Relaxed structures from a DFT study of these cases:
- a 2-atom Au cluster on Co(0001)
- a single Au adatom on Co(0001)
- a 3-atom Au cluster on Co(0001)
- a 4-atom Au cluster on Co(0001)

They can include metastable forms and reference structures, such as a clean host or a free molecule. Learned potentials proposed many of the starting structures, and made any amorphous part.

A slab (Au3Co64, net moment 117.4 μB), relaxed in r2SCAN+rVV10 with the first 32 atoms held:
67
Lattice="9.8556 0 0 4.9278 8.5352 0 0 0 24.5" pbc="T T F"
Co 0 0 2
Co 2.464 0 2
Co 4.928 0 2
Co 7.392 0 2
Co 1.232 2.134 2
Co 3.695 2.134 2
Co 6.16 2.134 2
Co 8.623 2.134 2
Co 2.464 4.268 2
Co 4.928 4.268 2
Co 7.392 4.268 2
Co 9.855 4.268 2
Co 3.695 6.402 2
Co 6.16 6.402 2
Co 8.623 6.402 2
Co 11.087 6.402 2
Co 2.464 1.422 4.003
Co 4.928 1.422 4.003
Co 7.392 1.422 4.003
Co 9.855 1.422 4.003
Co 3.695 3.556 4.003
Co 6.16 3.556 4.003
Co 8.623 3.556 4.003
Co 11.087 3.556 4.003
Co 4.928 5.691 4.003
Co 7.392 5.691 4.003
Co 9.855 5.691 4.003
Co 12.32 5.691 4.003
Co 6.16 7.824 4.003
Co 8.623 7.824 4.003
Co 11.087 7.824 4.003
Co 13.552 7.824 4.003
Co 2.457 0.003 6.05
Co 9.847 -0.001 6.061
Co 3.69 2.139 6.05
Co 6.161 2.139 6.078
Co 8.617 2.14 6.064
Co 11.08 2.138 6.053
Co 4.934 4.262 6.081
Co 7.388 4.27 6.117
Co 9.847 4.271 6.064
Co 12.316 4.276 6.061
Co 3.698 6.4 6.062
Co 6.168 6.399 6.081
Co 8.62 6.397 6.079
Co 11.087 6.414 6.086
Co 9.862 8.531 6.064
Co 12.309 8.53 6.086
Co 2.452 1.43 7.97
Co 4.878 1.411 7.973
Co 7.423 1.397 8.001
Co 9.853 1.426 7.976
Co 8.653 3.539 8.024
Co 3.682 3.56 7.983
Co 11.084 3.557 7.976
Co 4.926 5.691 7.99
Co 9.894 5.676 8.001
Co 12.324 5.694 7.994
Co 6.15 7.834 7.983
Co 13.551 7.818 7.994
Co 8.609 7.873 7.974
Co 6.124 3.553 8.084
Co 7.377 5.723 8.085
Co 11.06 7.84 8.08
Au 6.127 1.845 10.111
Au 8.857 6.573 10.112
Au 7.436 4.242 10.216

A slab (Au3Co64, net moment 117 μB), relaxed in r2SCAN+rVV10 with the first 32 atoms held:
67
Lattice="9.8556 0 0 4.9278 8.5352 0 0 0 24.5" pbc="T T F"
Co 0 0 2
Co 2.464 0 2
Co 4.928 0 2
Co 7.392 0 2
Co 1.232 2.134 2
Co 3.695 2.134 2
Co 6.16 2.134 2
Co 8.623 2.134 2
Co 2.464 4.268 2
Co 4.928 4.268 2
Co 7.392 4.268 2
Co 9.855 4.268 2
Co 3.695 6.402 2
Co 6.16 6.402 2
Co 8.623 6.402 2
Co 11.087 6.402 2
Co 2.464 1.422 4.003
Co 4.928 1.422 4.003
Co 7.392 1.422 4.003
Co 9.855 1.422 4.003
Co 3.695 3.556 4.003
Co 6.16 3.556 4.003
Co 8.623 3.556 4.003
Co 11.087 3.556 4.003
Co 4.928 5.691 4.003
Co 7.392 5.691 4.003
Co 9.855 5.691 4.003
Co 12.32 5.691 4.003
Co 6.16 7.824 4.003
Co 8.623 7.824 4.003
Co 11.087 7.824 4.003
Co 13.552 7.824 4.003
Co 11.08 6.4 6.047
Co 1.23 2.127 6.061
Co 3.696 2.127 6.05
Co 6.16 2.136 6.064
Co 8.626 2.139 6.082
Co 2.463 4.266 6.057
Co 4.935 4.271 6.078
Co 7.394 4.263 6.084
Co 9.853 4.263 6.083
Co 3.703 6.4 6.086
Co 6.155 6.39 6.083
Co 8.612 6.396 6.063
Co 7.383 8.524 6.061
Co 9.85 8.533 6.06
Co 12.322 8.533 6.063
Co 14.777 8.534 6.076
Co 2.473 1.407 7.974
Co 4.928 1.422 7.98
Co 7.395 1.424 7.985
Co 9.857 1.419 8.003
Co 3.712 3.536 7.979
Co 11.138 3.517 7.989
Co 6.169 3.553 8.008
Co 7.378 5.691 8.011
Co 9.837 5.726 7.996
Co 12.29 5.713 7.974
Co 6.154 7.809 7.996
Co 8.62 7.823 7.983
Co 11.085 7.824 7.972
Co 13.546 7.827 8.013
Co 8.613 3.558 8.065
Co 4.91 5.667 8.085
Au 10.067 4.313 10.085
Au 3.43 4.887 10.11
Au 11.663 4.571 12.142

A slab (Au4Co64, net moment 112.1 μB), relaxed in RPBE with the first 32 atoms held:
68
Lattice="10.0624 0 0 5.0312 8.7143 0 0 0 25.014" pbc="T T F"
Co 0 0 2.042
Co 2.516 0 2.042
Co 5.031 0 2.042
Co 7.547 0 2.042
Co 1.258 2.179 2.042
Co 3.773 2.179 2.042
Co 6.289 2.179 2.042
Co 8.804 2.179 2.042
Co 2.516 4.357 2.042
Co 5.031 4.357 2.042
Co 7.547 4.357 2.042
Co 10.062 4.357 2.042
Co 3.773 6.536 2.042
Co 6.289 6.536 2.042
Co 8.804 6.536 2.042
Co 11.32 6.536 2.042
Co 2.516 1.452 4.087
Co 5.031 1.452 4.087
Co 7.547 1.452 4.087
Co 10.062 1.452 4.087
Co 3.773 3.631 4.087
Co 6.289 3.631 4.087
Co 8.804 3.631 4.087
Co 11.32 3.631 4.087
Co 5.031 5.81 4.087
Co 7.547 5.81 4.087
Co 10.062 5.81 4.087
Co 12.578 5.81 4.087
Co 6.289 7.988 4.087
Co 8.804 7.988 4.087
Co 11.32 7.988 4.087
Co 13.836 7.988 4.087
Co 3.772 2.184 6.164
Co 6.294 2.176 6.158
Co 8.806 2.177 6.173
Co 11.318 2.18 6.171
Co 2.516 4.356 6.179
Co 5.03 4.359 6.171
Co 7.551 4.358 6.183
Co 10.06 4.359 6.175
Co 6.29 6.534 6.172
Co 8.799 6.528 6.18
Co 11.324 6.537 6.169
Co 13.835 6.542 6.171
Co 7.547 8.712 6.17
Co 10.062 8.71 6.163
Co 12.579 8.712 6.175
Co 15.09 8.712 6.176
Co 5.025 1.448 8.114
Co 7.529 1.44 8.143
Co 2.523 1.454 8.123
Co 6.27 3.61 8.131
Co 8.813 3.631 8.147
Co 11.332 3.626 8.146
Co 5.011 5.827 8.142
Co 10.069 5.816 8.142
Co 6.288 7.993 8.129
Co 8.798 7.994 8.139
Co 11.318 8.016 8.147
Co 10.087 1.432 8.153
Co 3.783 3.634 8.152
Co 7.53 5.818 8.186
Co 12.6 5.805 8.151
Co 13.831 7.992 8.172
Au 8.818 2.165 10.31
Au 6.122 4.969 10.334
Au 11.332 6.545 10.319
Au 8.935 5.068 10.437

A slab (Au4Co64, net moment 112.1 μB), relaxed in RPBE with the first 32 atoms held:
68
Lattice="10.0624 0 0 5.0312 8.7143 0 0 0 25.014" pbc="T T F"
Co 0 0 2.042
Co 2.516 0 2.042
Co 5.031 0 2.042
Co 7.547 0 2.042
Co 1.258 2.179 2.042
Co 3.773 2.179 2.042
Co 6.289 2.179 2.042
Co 8.804 2.179 2.042
Co 2.516 4.357 2.042
Co 5.031 4.357 2.042
Co 7.547 4.357 2.042
Co 10.062 4.357 2.042
Co 3.773 6.536 2.042
Co 6.289 6.536 2.042
Co 8.804 6.536 2.042
Co 11.32 6.536 2.042
Co 2.516 1.452 4.087
Co 5.031 1.452 4.087
Co 7.547 1.452 4.087
Co 10.062 1.452 4.087
Co 3.773 3.631 4.087
Co 6.289 3.631 4.087
Co 8.804 3.631 4.087
Co 11.32 3.631 4.087
Co 5.031 5.81 4.087
Co 7.547 5.81 4.087
Co 10.062 5.81 4.087
Co 12.578 5.81 4.087
Co 6.289 7.988 4.087
Co 8.804 7.988 4.087
Co 11.32 7.988 4.087
Co 13.836 7.988 4.087
Co 2.518 0.001 6.165
Co 10.062 0.004 6.167
Co 1.258 2.181 6.167
Co 3.778 2.178 6.167
Co 6.287 2.183 6.188
Co 8.807 2.176 6.162
Co 5.033 4.357 6.202
Co 7.534 4.351 6.181
Co 10.057 4.36 6.159
Co 12.577 4.362 6.17
Co 3.779 6.531 6.181
Co 6.288 6.536 6.177
Co 8.804 6.535 6.168
Co 11.326 6.541 6.182
Co 10.059 8.71 6.181
Co 12.577 8.711 6.169
Co 2.509 1.44 8.137
Co 5.009 1.422 8.141
Co 7.582 1.436 8.132
Co 10.073 1.461 8.138
Co 3.741 3.626 8.144
Co 8.809 3.631 8.124
Co 11.291 3.645 8.132
Co 7.581 5.798 8.136
Co 10.069 5.811 8.128
Co 12.58 5.815 8.147
Co 6.288 8.016 8.129
Co 13.836 7.997 8.127
Co 6.298 3.614 8.216
Co 5.033 5.833 8.189
Co 8.791 7.976 8.152
Co 11.322 7.994 8.161
Au 6.311 1.929 10.325
Au 2.403 2.922 10.322
Au 6.469 6.629 10.319
Au 4.821 4.38 10.449

A slab (Au4Co64, net moment 111.6 μB), relaxed in RPBE with the first 32 atoms held:
68
Lattice="10.0624 0 0 5.0312 8.7143 0 0 0 25.014" pbc="T T F"
Co 0 0 2.042
Co 2.516 0 2.042
Co 5.031 0 2.042
Co 7.547 0 2.042
Co 1.258 2.179 2.042
Co 3.773 2.179 2.042
Co 6.289 2.179 2.042
Co 8.804 2.179 2.042
Co 2.516 4.357 2.042
Co 5.031 4.357 2.042
Co 7.547 4.357 2.042
Co 10.062 4.357 2.042
Co 3.773 6.536 2.042
Co 6.289 6.536 2.042
Co 8.804 6.536 2.042
Co 11.32 6.536 2.042
Co 2.516 1.452 4.087
Co 5.031 1.452 4.087
Co 7.547 1.452 4.087
Co 10.062 1.452 4.087
Co 3.773 3.631 4.087
Co 6.289 3.631 4.087
Co 8.804 3.631 4.087
Co 11.32 3.631 4.087
Co 5.031 5.81 4.087
Co 7.547 5.81 4.087
Co 10.062 5.81 4.087
Co 12.578 5.81 4.087
Co 6.289 7.988 4.087
Co 8.804 7.988 4.087
Co 11.32 7.988 4.087
Co 13.836 7.988 4.087
Co 5.028 0.001 6.175
Co 7.557 0 6.159
Co 10.062 0.002 6.181
Co 1.258 2.171 6.163
Co 3.779 2.179 6.177
Co 6.286 2.178 6.17
Co 8.807 2.184 6.177
Co 2.515 4.351 6.153
Co 5.034 4.364 6.176
Co 7.552 4.358 6.177
Co 10.059 4.357 6.173
Co 3.777 6.536 6.182
Co 6.287 6.533 6.184
Co 8.798 6.544 6.173
Co 11.317 6.537 6.155
Co 7.542 8.712 6.167
Co 2.517 1.451 8.128
Co 7.553 1.459 8.123
Co 3.781 3.628 8.133
Co 6.294 3.631 8.13
Co 11.34 3.602 8.12
Co 7.538 5.811 8.147
Co 10.047 5.832 8.129
Co 12.557 5.787 8.102
Co 6.296 7.994 8.148
Co 11.337 8.014 8.119
Co 5.035 1.446 8.161
Co 10.062 1.453 8.151
Co 8.797 3.618 8.187
Co 5.045 5.81 8.192
Co 8.789 8.003 8.166
Co 13.845 8 8.168
Au 10.187 4.382 10.307
Au 13.638 6.437 10.309
Au 10.114 7.368 10.316
Au 11.621 5.94 12.123

A slab (Au4Co64, net moment 111.6 μB), relaxed in RPBE with the first 32 atoms held:
68
Lattice="10.0624 0 0 5.0312 8.7143 0 0 0 25.014" pbc="T T F"
Co 0 0 2.042
Co 2.516 0 2.042
Co 5.031 0 2.042
Co 7.547 0 2.042
Co 1.258 2.179 2.042
Co 3.773 2.179 2.042
Co 6.289 2.179 2.042
Co 8.804 2.179 2.042
Co 2.516 4.357 2.042
Co 5.031 4.357 2.042
Co 7.547 4.357 2.042
Co 10.062 4.357 2.042
Co 3.773 6.536 2.042
Co 6.289 6.536 2.042
Co 8.804 6.536 2.042
Co 11.32 6.536 2.042
Co 2.516 1.452 4.087
Co 5.031 1.452 4.087
Co 7.547 1.452 4.087
Co 10.062 1.452 4.087
Co 3.773 3.631 4.087
Co 6.289 3.631 4.087
Co 8.804 3.631 4.087
Co 11.32 3.631 4.087
Co 5.031 5.81 4.087
Co 7.547 5.81 4.087
Co 10.062 5.81 4.087
Co 12.578 5.81 4.087
Co 6.289 7.988 4.087
Co 8.804 7.988 4.087
Co 11.32 7.988 4.087
Co 13.836 7.988 4.087
Co 7.553 0.003 6.181
Co 1.26 2.169 6.171
Co 3.769 2.179 6.158
Co 6.293 2.177 6.164
Co 8.799 2.182 6.189
Co 10.06 4.349 6.163
Co 2.514 4.355 6.155
Co 5.033 4.361 6.171
Co 7.549 4.358 6.175
Co 3.776 6.541 6.173
Co 6.287 6.534 6.173
Co 8.801 6.537 6.182
Co 11.32 6.537 6.157
Co 5.033 8.713 6.17
Co 7.551 8.708 6.186
Co 10.057 8.713 6.181
Co 2.521 1.451 8.146
Co 5.022 1.5 8.131
Co 10.061 1.45 8.136
Co 3.772 3.629 8.121
Co 6.286 3.634 8.13
Co 11.328 3.619 8.12
Co 10.091 5.776 8.108
Co 12.587 5.789 8.123
Co 6.282 7.989 8.138
Co 11.344 7.994 8.138
Co 7.54 1.461 8.163
Co 8.803 3.643 8.165
Co 5.023 5.813 8.153
Co 7.52 5.797 8.162
Co 8.785 7.984 8.199
Co 13.852 7.987 8.173
Au 5.13 0.192 10.321
Au 8.883 6.241 10.325
Au 12.598 7.182 10.334
Au 10.648 7.05 12.309

A slab (Au4Co64, net moment 117.3 μB), relaxed in r2SCAN+rVV10 with the first 32 atoms held:
68
Lattice="9.8556 0 0 4.9278 8.5352 0 0 0 24.5" pbc="T T F"
Co 0 0 2
Co 2.464 0 2
Co 4.928 0 2
Co 7.392 0 2
Co 1.232 2.134 2
Co 3.695 2.134 2
Co 6.16 2.134 2
Co 8.623 2.134 2
Co 2.464 4.268 2
Co 4.928 4.268 2
Co 7.392 4.268 2
Co 9.855 4.268 2
Co 3.695 6.402 2
Co 6.16 6.402 2
Co 8.623 6.402 2
Co 11.087 6.402 2
Co 2.464 1.422 4.003
Co 4.928 1.422 4.003
Co 7.392 1.422 4.003
Co 9.855 1.422 4.003
Co 3.695 3.556 4.003
Co 6.16 3.556 4.003
Co 8.623 3.556 4.003
Co 11.087 3.556 4.003
Co 4.928 5.691 4.003
Co 7.392 5.691 4.003
Co 9.855 5.691 4.003
Co 12.32 5.691 4.003
Co 6.16 7.824 4.003
Co 8.623 7.824 4.003
Co 11.087 7.824 4.003
Co 13.552 7.824 4.003
Co 6.163 2.127 6.043
Co 9.85 0 6.084
Co 3.693 2.141 6.062
Co 8.626 2.131 6.074
Co 11.083 2.133 6.076
Co 2.467 4.266 6.08
Co 4.924 4.268 6.07
Co 7.394 4.27 6.076
Co 9.864 4.267 6.068
Co 6.157 6.406 6.063
Co 8.62 6.402 6.077
Co 11.096 6.403 6.067
Co 13.551 6.41 6.069
Co 7.393 8.534 6.067
Co 9.855 8.528 6.063
Co 12.325 8.527 6.073
Co 2.469 1.427 7.983
Co 4.919 1.42 7.965
Co 7.36 1.401 7.993
Co 9.868 1.41 8.037
Co 6.156 3.519 7.974
Co 3.711 3.562 8.027
Co 8.638 3.59 8.001
Co 11.103 3.554 8.005
Co 4.916 5.71 7.997
Co 7.366 5.699 8.039
Co 9.849 5.687 7.996
Co 12.35 5.68 8.012
Co 6.16 7.829 7.987
Co 8.62 7.825 8.004
Co 13.549 7.822 8.037
Co 11.085 7.864 8.011
Au 8.523 2.203 10.103
Au 5.987 4.803 10.122
Au 11.094 6.412 10.103
Au 8.723 5.023 10.242

A slab (Au4Co64, net moment 117.1 μB), relaxed in r2SCAN+rVV10 with the first 32 atoms held:
68
Lattice="9.8556 0 0 4.9278 8.5352 0 0 0 24.5" pbc="T T F"
Co 0 0 2
Co 2.464 0 2
Co 4.928 0 2
Co 7.392 0 2
Co 1.232 2.134 2
Co 3.695 2.134 2
Co 6.16 2.134 2
Co 8.623 2.134 2
Co 2.464 4.268 2
Co 4.928 4.268 2
Co 7.392 4.268 2
Co 9.855 4.268 2
Co 3.695 6.402 2
Co 6.16 6.402 2
Co 8.623 6.402 2
Co 11.087 6.402 2
Co 2.464 1.422 4.003
Co 4.928 1.422 4.003
Co 7.392 1.422 4.003
Co 9.855 1.422 4.003
Co 3.695 3.556 4.003
Co 6.16 3.556 4.003
Co 8.623 3.556 4.003
Co 11.087 3.556 4.003
Co 4.928 5.691 4.003
Co 7.392 5.691 4.003
Co 9.855 5.691 4.003
Co 12.32 5.691 4.003
Co 6.16 7.824 4.003
Co 8.623 7.824 4.003
Co 11.087 7.824 4.003
Co 13.552 7.824 4.003
Co 2.465 4.26 6.047
Co 11.085 6.401 6.049
Co 4.924 0.004 6.076
Co 7.404 0.002 6.05
Co 9.856 0.004 6.078
Co 1.234 2.122 6.058
Co 3.703 2.13 6.08
Co 6.157 2.13 6.068
Co 8.627 2.137 6.076
Co 4.928 4.275 6.075
Co 7.395 4.268 6.071
Co 9.85 4.265 6.07
Co 3.699 6.401 6.083
Co 6.156 6.398 6.085
Co 8.611 6.406 6.068
Co 7.384 8.53 6.065
Co 2.465 1.417 7.989
Co 4.934 1.411 8.041
Co 7.395 1.424 7.978
Co 9.855 1.429 8.011
Co 8.609 3.544 8.046
Co 11.109 3.523 7.975
Co 3.701 3.551 7.99
Co 6.16 3.553 7.982
Co 7.382 5.685 8.006
Co 9.839 5.732 7.986
Co 12.282 5.65 7.961
Co 6.165 7.829 8.007
Co 8.606 7.831 8.025
Co 11.119 7.844 7.965
Co 13.562 7.847 8.024
Co 4.946 5.688 8.06
Au 9.967 4.306 10.095
Au 13.328 6.328 10.096
Au 9.938 7.242 10.117
Au 11.383 5.797 11.856
